Relaxed surfaces of Ba6SbBi11Mg12 (P31m)

Miller indices refer to the conventional cell with roughly a = 8.4 Å, c = 16.6 Å. A slab's termination, or an adsorbate's site, needn't be the most stable one. Unless it was free, the lattice is the bulk crystal's, which may come from another functional.

A (11-22) slab (18 Ba, 33 Bi, 36 Mg and 3 Sb atoms), relaxed in r2SCAN with the first 30 atoms held:
90
Lattice="14.6251 0 0 0 18.6285 0 0 0 25.5389" pbc="T T F"
Mg 2.438 6.498 11.67
Mg 7.313 6.491 11.673
Mg 12.188 6.498 11.67
Mg 0 15.822 11.665
Mg 4.875 15.824 11.663
Mg 9.75 15.824 11.663
Bi 0 7.968 12.504
Bi 4.878 7.966 12.5
Bi 9.747 7.966 12.5
Bi 2.441 17.297 12.495
Bi 7.313 17.294 12.491
Bi 12.184 17.297 12.495
Ba 0 1.268 12.729
Ba 4.892 1.281 12.755
Ba 9.733 1.281 12.755
Ba 2.439 10.575 12.753
Ba 7.313 10.576 12.755
Ba 12.186 10.575 12.753
Bi 2.438 3.865 13.008
Sb 7.313 3.898 12.992
Bi 12.188 3.865 13.008
Bi 0 13.182 13.007
Bi 4.875 13.184 13.006
Bi 9.75 13.184 13.006
Mg 4.906 5.318 13.828
Mg 9.719 5.318 13.828
Mg 2.437 14.656 13.836
Mg 7.313 14.657 13.837
Mg 12.188 14.656 13.836
Mg 0 5.342 13.876
Mg 0 4.568 8.434
Mg 4.873 4.6 8.448
Mg 9.752 4.6 8.448
Mg 2.438 13.92 8.443
Mg 7.313 13.924 8.442
Mg 12.187 13.92 8.443
Bi 2.429 6.051 8.693
Bi 7.313 6.061 8.703
Bi 12.196 6.051 8.693
Bi 0 15.382 8.692
Bi 4.87 15.388 8.692
Bi 9.755 15.388 8.692
Ba 0 8.639 9.02
Ba 4.873 8.641 9.017
Ba 9.752 8.641 9.017
Ba 2.414 17.988 9.014
Ba 7.313 17.963 9.009
Ba 12.211 17.988 9.014
Sb 0 1.922 9.237
Bi 4.875 1.888 9.191
Bi 9.75 1.888 9.191
Bi 2.437 11.199 9.174
Bi 7.313 11.201 9.172
Bi 12.188 11.199 9.174
Mg 2.418 3.294 10.117
Mg 12.207 3.294 10.117
Mg 0 12.619 10.114
Mg 4.875 12.622 10.112
Mg 9.75 12.622 10.112
Mg 7.313 3.318 10.154
Mg 0 8.532 15.39
Mg 4.871 8.53 15.394
Mg 9.755 8.53 15.394
Mg 2.438 17.863 15.384
Mg 7.313 17.858 15.388
Mg 12.187 17.863 15.384
Bi 0 0.648 16.323
Bi 4.872 0.652 16.329
Bi 9.753 0.652 16.329
Bi 2.435 9.944 16.34
Bi 12.19 9.944 16.34
Bi 7.313 9.953 16.331
Ba 7.313 3.2 16.449
Ba 2.416 3.212 16.491
Ba 12.209 3.212 16.491
Ba 0 12.508 16.49
Ba 4.873 12.508 16.488
Ba 9.752 12.508 16.488
Sb 0 5.814 16.74
Bi 4.872 5.77 16.803
Bi 9.753 5.77 16.803
Bi 2.437 15.094 16.807
Bi 7.313 15.094 16.807
Bi 12.188 15.094 16.807
Mg 2.413 7.214 17.043
Mg 12.213 7.214 17.043
Mg 0 16.557 17.049
Mg 4.874 16.558 17.048
Mg 9.751 16.558 17.048
Mg 7.313 7.235 17.059

A (10-10) slab (12 Ba, 22 Bi, 24 Mg and 2 Sb atoms), relaxed in r2SCAN:
60
Lattice="8.4438 0 0 0 16.6049 0 0 0 27.9939" pbc="T T F"
Bi 0.06 2.23 7.809
Bi 5.562 6.016 7.791
Bi 0.061 10.546 7.778
Bi 5.565 14.345 7.786
Ba 2.837 0.02 7.994
Ba 2.816 8.288 7.96
Mg 5.847 3.214 8.317
Mg 8.225 5.041 8.267
Mg 5.848 11.533 8.263
Mg 8.226 13.363 8.252
Ba 7.034 8.285 10.219
Ba 7.021 16.596 10.24
Mg 1.396 3.081 10.301
Mg 4.262 5.17 10.297
Bi 1.458 6.119 10.343
Bi 4.17 10.456 10.342
Mg 1.357 11.396 10.284
Mg 4.268 13.491 10.292
Bi 1.454 14.433 10.338
Sb 4.177 2.187 10.352
Ba 2.824 0.002 12.816
Bi 8.441 2.198 12.779
Mg 5.612 3.114 12.757
Mg 8.438 5.145 12.785
Bi 5.627 6.073 12.775
Ba 2.813 8.288 12.836
Bi 8.44 10.502 12.773
Mg 5.629 11.431 12.786
Mg 8.441 13.457 12.78
Bi 5.631 14.386 12.784
Ba 7.046 0.002 15.178
Bi 4.219 2.198 15.215
Mg 1.39 3.114 15.237
Mg 4.216 5.145 15.209
Bi 1.405 6.073 15.219
Ba 7.035 8.288 15.158
Bi 4.218 10.502 15.221
Mg 1.408 11.431 15.208
Mg 4.219 13.457 15.214
Bi 1.409 14.386 15.21
Sb 8.399 2.187 17.642
Mg 5.618 3.081 17.693
Mg 0.04 5.17 17.697
Bi 5.68 6.119 17.65
Bi 8.392 10.456 17.651
Mg 5.579 11.396 17.71
Mg 0.046 13.491 17.702
Bi 5.676 14.433 17.656
Ba 2.812 8.285 17.775
Ba 2.799 16.596 17.754
Mg 1.625 3.214 19.677
Mg 4.003 5.041 19.727
Mg 1.626 11.533 19.731
Mg 4.004 13.363 19.742
Ba 7.059 0.02 20
Ba 7.038 8.288 20.034
Bi 4.281 2.23 20.185
Bi 1.34 6.016 20.203
Bi 4.283 10.546 20.216
Bi 1.343 14.345 20.208

A (11-23) slab (24 Ba, 44 Bi, 48 Mg and 4 Sb atoms), relaxed in r2SCAN with the first 48 atoms held:
120
Lattice="14.6251 0 0 -7.3125 20.884 0 0 0 28.2485" pbc="T T F"
Ba 0 13.417 11.589
Ba 4.874 13.416 11.588
Ba 9.751 13.416 11.588
Bi -2.435 10.804 11.809
Bi 2.435 10.804 11.809
Bi 7.313 10.807 11.812
Mg -4.876 17.625 11.917
Mg 0 17.626 11.918
Mg 4.876 17.625 11.917
Mg 2.438 0.059 12.927
Mg 7.313 0.057 12.929
Mg 12.188 0.059 12.927
Sb 0 6.891 13.026
Bi 4.875 6.861 13.048
Bi 9.75 6.861 13.048
Ba 7.313 4.256 13.241
Ba 2.421 4.274 13.264
Ba 12.204 4.274 13.264
Bi 0 1.654 13.476
Bi 4.872 1.657 13.48
Bi 9.753 1.657 13.48
Mg -2.407 8.439 13.593
Mg 2.407 8.439 13.593
Mg 7.313 8.471 13.635
Mg -2.438 11.77 14.614
Mg 2.438 11.77 14.614
Mg 7.313 11.764 14.618
Bi -4.875 18.588 14.723
Bi 0 18.586 14.724
Bi 4.875 18.588 14.723
Ba -2.439 15.976 14.945
Ba 2.439 15.976 14.945
Ba 7.313 15.977 14.946
Bi 0 13.367 15.169
Bi 4.878 13.364 15.166
Bi 9.747 13.364 15.166
Mg -2.437 20.186 15.274
Mg 2.437 20.186 15.274
Mg 7.313 20.186 15.275
Mg 0 2.617 16.285
Mg 4.875 2.62 16.283
Mg 9.75 2.62 16.283
Bi -2.438 9.422 16.405
Bi 2.438 9.422 16.405
Sb 7.313 9.451 16.382
Ba 0 6.817 16.598
Ba 4.892 6.834 16.621
Ba 9.733 6.834 16.621
Bi 0.001 13.401 7.965
Bi 4.876 13.402 7.967
Bi 9.751 13.401 7.967
Ba -2.439 10.879 8.212
Ba 2.44 10.879 8.212
Ba 7.313 10.879 8.214
Mg 7.313 6.745 8.409
Mg 2.439 6.778 8.414
Mg 12.187 6.778 8.414
Bi 0.001 8.242 8.399
Bi 4.884 8.231 8.388
Bi 9.743 8.231 8.388
Mg -2.436 14.661 8.688
Mg 2.438 14.661 8.688
Mg 7.314 14.662 8.689
Bi 2.439 4.249 9.663
Bi 12.188 4.249 9.663
Sb 7.314 4.288 9.702
Ba 0 1.774 9.907
Ba 4.899 1.798 9.908
Ba 9.726 1.798 9.908
Mg -2.439 18.605 10.014
Mg 2.439 18.605 10.014
Mg 7.313 18.61 10.015
Bi -4.871 20.065 10.05
Bi 0 20.058 10.049
Bi 4.871 20.065 10.049
Mg 4.896 5.822 10.304
Mg 9.732 5.822 10.304
Mg 0.001 5.85 10.338
Mg 0 9.203 11.231
Mg 4.876 9.209 11.223
Mg 9.749 9.209 11.223
Bi -2.437 16.082 11.305
Bi 2.437 16.082 11.305
Bi 7.313 16.084 11.303
Bi 2.44 4.162 16.896
Bi 7.312 4.161 16.898
Bi 12.185 4.162 16.896
Mg 0 11.018 16.992
Mg 4.903 10.995 16.978
Mg 9.722 10.996 16.978
Mg -4.874 14.398 17.912
Mg -0.001 14.403 17.905
Mg 4.872 14.398 17.912
Bi 0 0.183 18.152
Bi 4.875 0.183 18.152
Bi 9.75 0.183 18.152
Mg 2.438 1.64 18.188
Mg 7.313 1.64 18.189
Mg 12.187 1.64 18.188
Ba -4.872 18.461 18.294
Ba 0 18.462 18.296
Ba 4.872 18.461 18.294
Bi -2.437 15.981 18.572
Bi 2.434 15.981 18.571
Bi 7.311 15.988 18.565
Mg 2.44 5.581 19.509
Mg 7.311 5.574 19.523
Mg 12.183 5.581 19.509
Sb -0.001 12.01 19.723
Bi 4.871 11.98 19.81
Bi 9.753 11.98 19.811
Mg -2.412 13.421 19.778
Mg 2.411 13.421 19.777
Mg 7.312 13.451 19.807
Ba -2.415 9.364 19.999
Ba 2.414 9.364 19.999
Ba 7.312 9.35 19.962
Bi -0.001 6.831 20.229
Bi 4.873 6.842 20.239
Bi 9.75 6.842 20.239

A (11-21) slab (18 Ba, 33 Bi, 36 Mg and 3 Sb atoms), relaxed in r2SCAN with the first 39 atoms held:
90
Lattice="14.6251 0 0 -7.3125 17.1332 0 0 0 28.0468" pbc="T T F"
Mg -2.437 13.508 11.893
Mg 2.437 13.508 11.893
Mg 7.313 13.508 11.894
Ba 2.421 1.737 11.992
Ba 7.313 1.73 11.963
Ba 12.204 1.737 11.992
Mg 0 7.057 12.081
Mg 4.875 7.065 12.079
Mg 9.75 7.065 12.079
Sb 0 4.238 12.798
Bi 4.875 4.202 12.807
Bi 9.75 4.202 12.807
Bi -2.435 8.315 13.212
Bi 2.435 8.315 13.212
Bi 7.313 8.316 13.216
Mg 2.407 5.44 13.926
Mg 12.218 5.44 13.926
Mg 7.313 5.453 13.978
Ba 0 10.805 14.034
Ba 4.874 10.804 14.032
Ba 9.751 10.804 14.032
Mg -2.438 16.165 14.122
Mg 2.438 16.165 14.122
Mg 7.313 16.162 14.122
Bi -2.438 13.294 14.851
Bi 2.438 13.294 14.851
Bi 7.313 13.292 14.852
Bi 2.441 0.285 15.257
Bi 7.313 0.284 15.251
Bi 12.184 0.285 15.257
Mg -4.876 14.548 15.984
Mg 0 14.548 15.985
Mg 4.876 14.548 15.984
Ba 0 2.77 16.055
Ba 4.892 2.777 16.083
Ba 9.733 2.777 16.083
Mg -2.438 8.105 16.171
Mg 2.438 8.105 16.171
Mg 7.313 8.098 16.173
Ba 4.784 1.085 7.963
Ba 9.841 1.085 7.963
Mg -2.437 5.99 8.488
Mg 2.437 5.99 8.488
Mg 7.313 5.976 8.514
Bi 2.391 3.186 8.65
Bi 12.234 3.186 8.65
Sb 7.313 3.176 8.658
Bi 4.889 7.349 9.062
Bi 9.736 7.349 9.062
Bi 0 7.353 9.071
Mg 0 4.345 9.925
Mg 4.83 4.377 9.883
Mg 9.795 4.377 9.883
Ba -2.437 9.769 10
Ba 2.437 9.769 10
Ba 7.313 9.796 10.008
Mg 0 15.024 10.402
Mg -4.928 15.032 10.471
Mg 4.928 15.032 10.471
Bi -4.863 12.25 10.658
Bi 4.863 12.25 10.658
Bi 0 12.262 10.651
Bi -2.442 16.419 10.972
Bi 2.442 16.419 10.972
Bi 7.313 16.427 11.081
Bi 2.437 5.197 16.906
Bi 12.188 5.197 16.906
Sb 7.313 5.24 16.975
Bi 0 9.369 17.353
Bi 4.892 9.353 17.358
Bi 9.733 9.353 17.358
Mg 4.849 6.561 17.485
Mg 9.776 6.561 17.485
Mg 0 6.558 17.552
Ba -2.45 11.833 18.106
Ba 2.45 11.833 18.106
Ba 7.313 11.876 18.109
Mg 7.313 0.142 18.233
Mg 2.365 0.261 18.254
Mg 12.26 0.261 18.254
Bi 0 14.239 18.946
Bi -4.882 14.258 18.948
Bi 4.882 14.258 18.948
Bi 4.856 1.339 19.377
Bi 9.77 1.339 19.377
Bi 0 1.423 19.384
Mg -2.449 15.656 19.44
Mg 2.449 15.656 19.44
Mg 7.313 15.757 19.491
Ba 7.313 3.427 20.072
